Relaxed structures from a DFT study of Fe on Ga's site at the Ga core of the 90° Shockley partial in GaAs (F-43m)

They can include metastable forms and reference structures, such as a clean host or a free molecule. Learned potentials proposed many of the starting structures, and made any amorphous part.

The defect in the dipole's cell (As288FeGa287, charge +2, net moment 5 μB), relaxed in r2SCAN:
576
Lattice="19.6274 -19.6999 0.0151 21.968 19.6999 -0.0305 0 0 16.0337" pbc="T T T"
As 20.429 -16.824 0.011
Ga 22.715 -15.987 0.015
As 15.68 -13.534 0.011
As 22.619 -13.533 0.009
Ga 18 -12.711 0.012
Ga 24.898 -12.672 0.004
As 10.982 -10.254 0.021
As 17.97 -10.251 0.007
Ga 20.288 -9.433 0.005
As 20.324 -6.974 0.003
As 27.202 -6.988 -0.001
Ga 22.641 -6.151 0
Ga 29.506 -6.2 0.018
Ga 8.624 -6.09 0.015
As 22.761 -3.69 -0.004
As 29.563 -3.743 0.011
As 8.537 -3.603 0.015
Ga 3.811 -2.867 0.017
Ga 18.189 -2.872 -0.003
As 18.529 -0.427 -0.008
Ga 1.107 0.421 0.02
As 35.446 2.824 0.003
As 21.141 2.874 -0.008
As 14.346 2.992 -0.007
Ga 16.638 3.749 -0.004
Ga 23.475 3.713 -0.01
Ga 37.758 3.709 -0.011
As 30.601 6.105 0.03
As 16.706 6.182 0.004
As 23.585 6.168 -0.005
Ga 19.003 6.992 -0.004
Ga 25.917 6.982 0
Ga 32.939 6.955 -0.001
As 12.133 9.412 -0.011
As 19.024 9.437 0.001
As 25.956 9.447 -0.003
Ga 14.431 10.206 0.026
Ga 21.323 10.265 -0.007
Ga 28.285 10.271 0.01
As 21.284 12.72 -0.01
As 28.267 12.747 -0.006
Ga 16.691 13.463 -0.01
Ga 23.588 13.543 -0.012
As 23.475 15.999 -0.021
Ga 18.853 16.798 -0.02
As 3.455 -0.415 0.079
Ga 7.896 0.462 0.072
Ga 30.585 3.618 0.083
As 14.406 12.643 0.068
Ga 31.874 -3.017 0.215
Ga 13.881 0.61 0.227
As 32.432 -0.627 0.725
Ga 11.611 0.579 1.343
As 34.726 -0.619 1.741
As 12.242 -3.575 1.828
As 28.786 -0.475 1.945
Ga 24.326 0.429 1.928
As 10.944 2.911 1.908
Ga 8.696 7.018 1.949
As 16.984 -16.817 2.013
Ga 19.286 -15.983 2.018
As 19.169 -13.532 2.014
As 26.039 -13.496 1.993
Ga 14.471 -12.749 2.016
Ga 21.472 -12.71 2.013
As 14.468 -10.266 2.009
As 21.438 -10.257 2.008
As 28.305 -10.254 1.99
Ga 30.614 -9.504 2.001
Ga 9.819 -9.392 2.027
Ga 16.802 -9.439 2.014
Ga 23.738 -9.429 2.008
As 30.606 -7.079 2.007
As 16.844 -6.97 2.016
As 23.768 -6.978 2.004
As 9.837 -6.895 2.016
Ga 19.179 -6.157 2.009
Ga 26.073 -6.173 2
Ga 12.188 -6.06 1.954
As 5.025 -3.668 2.028
As 19.306 -3.695 2.011
As 26.164 -3.716 1.995
Ga 35.108 -3.038 2.008
Ga 21.644 -2.859 1.998
Ga 28.469 -2.932 2.011
Ga 14.672 -2.838 1.982
As 15.179 -0.411 2.041
As 21.969 -0.41 1.977
Ga 17.48 0.422 2.008
Ga 39.28 0.432 1.974
As 4.23 2.876 2.003
As 17.713 2.873 1.999
As 24.634 2.875 1.984
Ga 34.155 3.571 2.007
Ga 20.022 3.704 1.998
Ga 27.009 3.672 1.995
Ga 6.476 3.769 1.974
Ga 13.196 3.806 1.973
As 27.088 6.142 1.999
As 34.101 6.072 1.994
As 13.261 6.225 2.002
As 20.128 6.157 1.999
Ga 29.437 6.944 2.039
Ga 15.569 6.98 2.008
Ga 22.439 6.991 2
As 15.579 9.415 2.024
As 22.475 9.448 1.999
As 29.465 9.434 2.014
Ga 17.871 10.238 2.006
Ga 24.791 10.273 2
As 17.834 12.686 2.006
As 24.767 12.735 1.994
Ga 20.12 13.523 1.996
Ga 27.086 13.569 2.001
As 20.009 15.977 1.984
Ga 22.289 16.816 1.982
As 21.974 19.274 1.991
Ga 32.892 -6.302 2.114
Ga 7.344 -2.793 2.06
Ga 4.645 0.433 2.067
As 31.707 2.771 2.136
As 32.855 -3.872 2.239
As 7.038 -0.338 2.204
Ga 31.031 0.396 2.451
As 11.785 -0.388 3.658
Ga 11.192 -2.787 3.903
As 38.081 -0.431 3.914
Ga 27.643 0.406 3.9
Ga 35.695 0.414 3.878
Ga 9.839 3.819 3.929
As 9.841 6.243 3.945
As 20.44 -16.823 4.021
Ga 22.726 -15.988 4.026
As 15.676 -13.545 4.015
As 22.616 -13.54 4.017
Ga 17.998 -12.719 4.016
Ga 24.903 -12.712 4.012
As 10.982 -10.264 4.025
As 17.972 -10.261 4.013
As 24.863 -10.269 4.009
Ga 27.158 -9.475 3.999
Ga 13.307 -9.401 4.006
Ga 20.289 -9.44 4.012
As 20.328 -6.983 4.009
As 27.158 -7.043 4.004
As 13.332 -6.912 3.987
Ga 29.468 -6.334 4.011
Ga 22.641 -6.153 4.006
Ga 15.686 -6.123 4.018
Ga 8.675 -6.013 4.024
As 29.459 -3.919 3.999
As 36.239 -3.769 4.031
As 15.786 -3.654 4.024
As 22.758 -3.697 4
As 8.702 -3.501 4.024
Ga 3.792 -2.877 4.024
Ga 18.165 -2.857 4.012
Ga 25.074 -2.875 3.997
As 3.472 -0.419 4.035
As 18.51 -0.411 4.049
As 25.342 -0.422 3.97
Ga 1.141 0.425 4.004
Ga 14.069 0.412 4.035
Ga 20.866 0.425 4.009
As 28.147 2.829 4.022
As 14.288 2.876 3.957
As 21.149 2.874 3.999
As 35.417 2.856 3.995
As 7.564 2.998 3.995
Ga 16.584 3.695 3.995
Ga 23.485 3.706 3.992
Ga 37.754 3.698 3.979
As 16.682 6.144 4.009
As 23.594 6.166 3.998
Ga 32.94 6.941 4.007
Ga 12.133 7.024 3.999
Ga 18.985 6.967 4.002
Ga 25.926 6.988 4
As 12.129 9.447 4.008
As 19.014 9.417 4.005
As 25.971 9.458 4
Ga 14.44 10.196 4.036
Ga 21.313 10.253 4.003
Ga 28.302 10.297 4.009
As 21.278 12.709 3.999
As 28.31 12.783 3.999
Ga 16.691 13.481 4.018
Ga 23.58 13.534 3.996
As 23.463 15.989 3.988
Ga 18.854 16.817 3.981
Ga 30.569 3.611 4.131
As 30.595 6.098 4.071
As 14.424 12.623 4.077
Ga 31.669 -3.044 4.242
Ga 8.064 0.614 4.281
As 31.151 -0.64 4.77
Ga 10.322 0.625 5.296
As 28.847 -0.624 5.759
As 34.78 -0.482 5.926
Ga 39.253 0.421 5.928
As 10.934 2.936 5.903
Ga 13.215 3.738 5.947
As 16.961 -16.825 6.017
Ga 19.271 -15.994 6.023
As 19.16 -13.541 6.023
As 26.042 -13.495 6.029
Ga 14.508 -12.708 6.02
Ga 21.465 -12.72 6.022
As 21.431 -10.266 6.019
As 28.309 -10.255 6.004
As 14.486 -10.241 6.008
Ga 30.611 -9.481 6.03
Ga 9.818 -9.403 6.03
Ga 16.817 -9.43 6.015
Ga 23.731 -9.44 6.012
As 30.605 -7.053 6.038
As 16.857 -6.969 6.01
As 23.755 -6.992 6.012
As 9.83 -6.91 6.026
Ga 19.189 -6.156 6.012
Ga 26.06 -6.204 6.011
Ga 12.178 -6.077 6.007
As 26.126 -3.757 6.009
As 5.01 -3.698 6.017
As 19.315 -3.698 6.006
As 12.234 -3.587 6.001
Ga 28.426 -3.028 5.985
Ga 21.652 -2.864 6.007
Ga 35.081 -2.946 6.017
Ga 7.32 -2.826 6.013
Ga 14.642 -2.82 6.05
As 21.972 -0.416 6.01
Ga 24.297 0.44 5.993
As 4.234 2.883 6.019
As 17.691 2.866 6.004
As 24.616 2.883 6.005
Ga 20.015 3.694 6.001
Ga 26.975 3.699 5.999
Ga 34.235 3.688 6.037
Ga 6.491 3.77 6.021
As 13.255 6.176 5.988
As 20.122 6.15 6.006
As 27.075 6.159 6.012
As 34.154 6.15 6.01
Ga 8.704 7.011 5.967
Ga 15.556 6.966 6.012
Ga 22.436 6.979 6.002
Ga 29.42 6.969 6.048
As 15.576 9.404 6.037
As 22.471 9.437 6.005
As 29.457 9.447 6.022
Ga 17.872 10.223 6.01
Ga 24.787 10.258 6.004
As 17.843 12.667 6.009
As 24.757 12.718 5.999
Ga 20.121 13.529 6.001
Ga 27.074 13.544 5.997
As 20.01 15.987 5.989
Ga 22.292 16.825 5.991
As 21.982 19.284 5.967
Ga 32.901 -6.291 6.091
As 6.802 -0.405 6.118
Ga 4.502 0.43 6.072
Ga 17.353 0.425 6.055
As 32.868 -3.857 6.172
As 14.954 -0.363 6.161
As 31.908 2.823 6.15
Ga 32.552 0.441 6.458
As 10.299 -0.389 7.643
Ga 10.847 -2.808 7.922
As 25.499 -0.421 7.934
Ga 27.896 0.418 7.895
Ga 35.933 0.39 7.881
Ga 9.866 3.789 7.919
As 20.432 -16.824 8.028
Ga 22.719 -15.989 8.031
As 15.679 -13.534 8.028
As 22.621 -13.535 8.026
Ga 18 -12.712 8.029
Ga 24.9 -12.673 8.02
As 10.98 -10.258 8.038
As 17.97 -10.252 8.025
As 24.878 -10.232 8.018
Ga 13.314 -9.429 8.016
Ga 20.288 -9.435 8.022
Ga 27.182 -9.436 8.009
As 13.356 -6.954 7.993
As 20.326 -6.976 8.021
As 27.203 -6.99 8.017
Ga 15.704 -6.155 8.017
Ga 22.643 -6.152 8.018
Ga 29.506 -6.201 8.035
Ga 8.607 -6.123 8.031
As 36.231 -3.795 8.004
As 8.521 -3.656 8.031
As 15.829 -3.695 8.012
As 22.764 -3.691 8.014
As 29.563 -3.744 8.028
Ga 3.816 -2.869 8.031
Ga 18.19 -2.877 8.015
Ga 25.084 -2.863 8.008
As 18.521 -0.43 8.013
As 38.232 -0.438 7.966
Ga 1.111 0.42 8.036
Ga 20.85 0.426 8
As 35.445 2.824 8.02
As 7.628 2.898 8.006
As 21.138 2.872 8.009
As 28.182 2.856 7.98
As 14.313 3.016 8.003
Ga 16.634 3.742 8.008
Ga 23.473 3.711 8.007
Ga 37.756 3.709 8.005
As 30.6 6.103 8.046
As 9.842 6.215 7.966
As 16.698 6.178 8.018
As 23.581 6.165 8.012
Ga 12.139 6.989 7.992
Ga 18.999 6.987 8.011
Ga 25.913 6.977 8.017
Ga 32.938 6.952 8.016
As 12.135 9.415 8.004
As 19.021 9.434 8.018
As 25.95 9.439 8.014
Ga 14.433 10.208 8.042
Ga 21.32 10.262 8.009
Ga 28.277 10.26 8.026
As 21.283 12.718 8.006
As 28.255 12.728 8.011
Ga 16.692 13.464 8.007
Ga 23.587 13.541 8.004
As 23.479 15.998 7.995
Ga 18.852 16.798 7.996
As 3.459 -0.417 8.093
Ga 7.955 0.44 8.091
Ga 30.585 3.617 8.1
As 14.407 12.645 8.084
Ga 31.874 -3.017 8.232
Ga 13.961 0.625 8.205
As 32.432 -0.627 8.741
Ga 11.542 0.633 9.464
As 34.726 -0.619 9.757
As 12.234 -3.597 9.883
Ga 24.324 0.428 9.945
As 10.957 2.966 9.929
As 16.983 -16.818 10.029
Ga 19.285 -15.983 10.033
As 19.169 -13.533 10.03
As 26.042 -13.499 10.009
Ga 14.47 -12.75 10.034
Ga 21.472 -12.71 10.027
As 14.467 -10.268 10.027
As 21.439 -10.257 10.024
As 28.308 -10.259 10.009
Ga 30.616 -9.506 10.018
Ga 9.816 -9.402 10.046
Ga 16.802 -9.441 10.031
Ga 23.739 -9.429 10.024
As 30.607 -7.081 10.024
As 16.844 -6.972 10.033
As 23.769 -6.978 10.021
As 9.827 -6.908 10.034
Ga 19.18 -6.158 10.026
Ga 26.074 -6.174 10.017
Ga 12.177 -6.083 9.966
As 5.031 -3.671 10.042
As 19.308 -3.697 10.028
As 26.166 -3.717 10.013
Ga 35.107 -3.038 10.024
Ga 14.662 -2.851 9.992
Ga 21.645 -2.86 10.015
Ga 28.47 -2.933 10.028
As 28.788 -0.476 9.963
As 21.966 -0.411 9.996
Ga 17.461 0.428 10.018
Ga 39.279 0.431 9.989
As 4.237 2.875 10.018
As 17.703 2.875 10.016
As 24.633 2.874 10.001
Ga 34.154 3.571 10.025
Ga 20.018 3.703 10.013
Ga 27.008 3.67 10.012
Ga 6.484 3.767 9.985
Ga 13.212 3.833 10.011
As 27.086 6.139 10.015
As 34.1 6.071 10.012
As 13.267 6.245 10.02
As 20.124 6.156 10.016
Ga 8.7 7.011 9.969
Ga 15.576 6.987 10.027
Ga 22.435 6.989 10.016
As 15.582 9.42 10.041
As 22.473 9.446 10.016
As 29.462 9.428 10.031
Ga 17.873 10.241 10.023
Ga 24.789 10.27 10.016
As 17.835 12.687 10.023
As 24.765 12.732 10.011
Ga 20.121 13.523 10.012
Ga 27.083 13.565 10.017
As 20.009 15.977 10
Ga 22.289 16.815 9.996
As 21.971 19.273 10.003
Ga 32.892 -6.303 10.131
Ga 7.353 -2.805 10.075
As 15.134 -0.417 10.077
Ga 4.651 0.431 10.075
Ga 29.435 6.94 10.056
As 7.046 -0.347 10.206
As 31.707 2.771 10.154
As 32.855 -3.873 10.256
Ga 31.033 0.396 10.469
As 11.765 -0.393 11.725
Ga 11.179 -2.801 11.95
As 38.081 -0.431 11.931
Ga 27.643 0.406 11.917
Ga 35.694 0.414 11.895
As 20.438 -16.823 12.036
Ga 22.724 -15.987 12.036
As 15.676 -13.545 12.033
As 22.615 -13.54 12.032
Ga 17.997 -12.72 12.032
Ga 24.902 -12.712 12.026
As 10.981 -10.265 12.044
As 17.972 -10.261 12.03
As 24.864 -10.27 12.025
Ga 27.159 -9.476 12.016
Ga 13.306 -9.401 12.024
Ga 20.289 -9.441 12.028
As 20.329 -6.984 12.026
As 27.159 -7.044 12.022
As 13.329 -6.911 12.002
Ga 29.468 -6.335 12.028
Ga 22.641 -6.153 12.022
Ga 15.684 -6.123 12.032
Ga 8.672 -6.019 12.045
As 29.46 -3.92 12.017
As 36.239 -3.77 12.048
As 15.782 -3.653 12.036
As 22.759 -3.698 12.017
As 8.693 -3.507 12.05
Ga 3.79 -2.878 12.033
Ga 18.161 -2.857 12.025
Ga 25.074 -2.876 12.013
As 3.465 -0.422 12.037
As 25.342 -0.422 11.986
Ga 1.136 0.425 12.015
Ga 20.851 0.426 12.02
As 28.146 2.829 12.039
As 14.288 2.883 11.987
As 21.145 2.873 12.014
As 35.416 2.856 12.012
As 7.563 2.997 12.013
Ga 16.588 3.697 12.022
Ga 23.483 3.705 12.007
Ga 37.754 3.698 11.995
Ga 9.843 3.807 11.98
As 16.682 6.145 12.029
As 9.845 6.234 11.97
As 23.592 6.165 12.014
Ga 32.94 6.94 12.026
Ga 12.135 7.022 12.025
Ga 18.985 6.967 12.022
Ga 25.925 6.987 12.016
As 12.128 9.445 12.027
As 19.014 9.417 12.023
As 25.969 9.457 12.016
Ga 21.313 10.253 12.021
Ga 28.301 10.295 12.026
As 21.277 12.708 12.016
As 28.306 12.781 12.016
Ga 16.691 13.481 12.035
Ga 23.579 13.533 12.013
As 23.461 15.988 12.003
Ga 18.854 16.817 11.996
As 18.485 -0.409 12.065
Ga 14.052 0.425 12.09
Ga 30.569 3.61 12.149
As 30.595 6.097 12.089
Ga 14.44 10.194 12.054
As 14.424 12.622 12.094
Ga 31.669 -3.044 12.26
Ga 8.024 0.608 12.293
As 31.152 -0.64 12.787
Ga 10.268 0.606 13.35
As 28.847 -0.623 13.776
As 34.78 -0.482 13.943
Ga 39.253 0.42 13.944
As 10.944 2.91 13.948
As 16.96 -16.826 14.033
Ga 19.27 -15.994 14.038
As 19.159 -13.541 14.039
As 26.038 -13.493 14.044
Ga 14.508 -12.707 14.037
Ga 21.464 -12.72 14.038
As 21.43 -10.266 14.035
As 28.308 -10.257 14.021
As 14.486 -10.238 14.025
Ga 30.61 -9.482 14.048
Ga 9.819 -9.399 14.049
Ga 16.816 -9.428 14.031
Ga 23.73 -9.44 14.028
As 16.855 -6.967 14.025
As 23.755 -6.992 14.029
As 9.835 -6.902 14.045
Ga 19.188 -6.154 14.026
Ga 26.06 -6.203 14.027
Ga 12.181 -6.061 14.024
As 26.126 -3.757 14.026
As 4.996 -3.698 14.033
As 19.312 -3.696 14.02
Ga 28.425 -3.028 14.001
Ga 21.649 -2.863 14.021
Ga 35.081 -2.946 14.034
Ga 7.304 -2.825 14.034
As 21.966 -0.414 14.02
Ga 24.293 0.44 14.005
As 4.224 2.886 14.032
As 17.694 2.866 14.027
As 24.614 2.884 14.02
Ga 13.228 3.728 13.997
Ga 20.015 3.693 14.019
Ga 26.974 3.699 14.015
Ga 6.482 3.773 14.036
As 13.254 6.169 14.011
As 20.123 6.15 14.024
As 27.076 6.161 14.028
As 34.154 6.15 14.028
Ga 8.703 7.008 13.989
Ga 15.556 6.963 14.035
Ga 22.437 6.979 14.02
As 22.472 9.437 14.022
As 29.458 9.45 14.039
Ga 17.871 10.222 14.028
Ga 24.788 10.258 14.021
As 17.842 12.667 14.026
As 24.757 12.719 14.017
Ga 20.121 13.529 14.018
Ga 27.074 13.545 14.015
As 20.009 15.987 14.005
Ga 22.291 16.825 14.006
As 21.983 19.285 13.982
As 30.605 -7.054 14.055
Ga 32.901 -6.292 14.109
As 12.23 -3.567 14.051
Ga 14.641 -2.811 14.061
As 6.766 -0.409 14.128
Ga 4.473 0.433 14.079
Ga 17.33 0.424 14.081
Ga 34.235 3.688 14.055
Ga 29.42 6.971 14.065
As 15.575 9.402 14.055
As 32.869 -3.858 14.189
As 14.938 -0.355 14.207
As 31.908 2.823 14.168
Ga 32.552 0.441 14.476
As 10.168 -0.461 15.669
Fe 10.85 -2.772 15.941
As 25.497 -0.419 15.948
Ga 27.894 0.419 15.91
Ga 35.934 0.389 15.899
As 24.876 -10.231 16.034
Ga 13.315 -9.421 16.033
Ga 27.18 -9.433 16.024
As 13.356 -6.945 16.01
Ga 15.704 -6.149 16.033
As 36.231 -3.796 16.021
As 15.828 -3.69 16.027
Ga 25.082 -2.862 16.024
As 38.234 -0.438 15.984
Ga 20.852 0.427 16.013
As 7.614 2.913 16.022
As 28.182 2.857 15.997
Ga 9.869 3.779 15.956
As 9.838 6.208 15.985
Ga 12.136 6.984 16.014
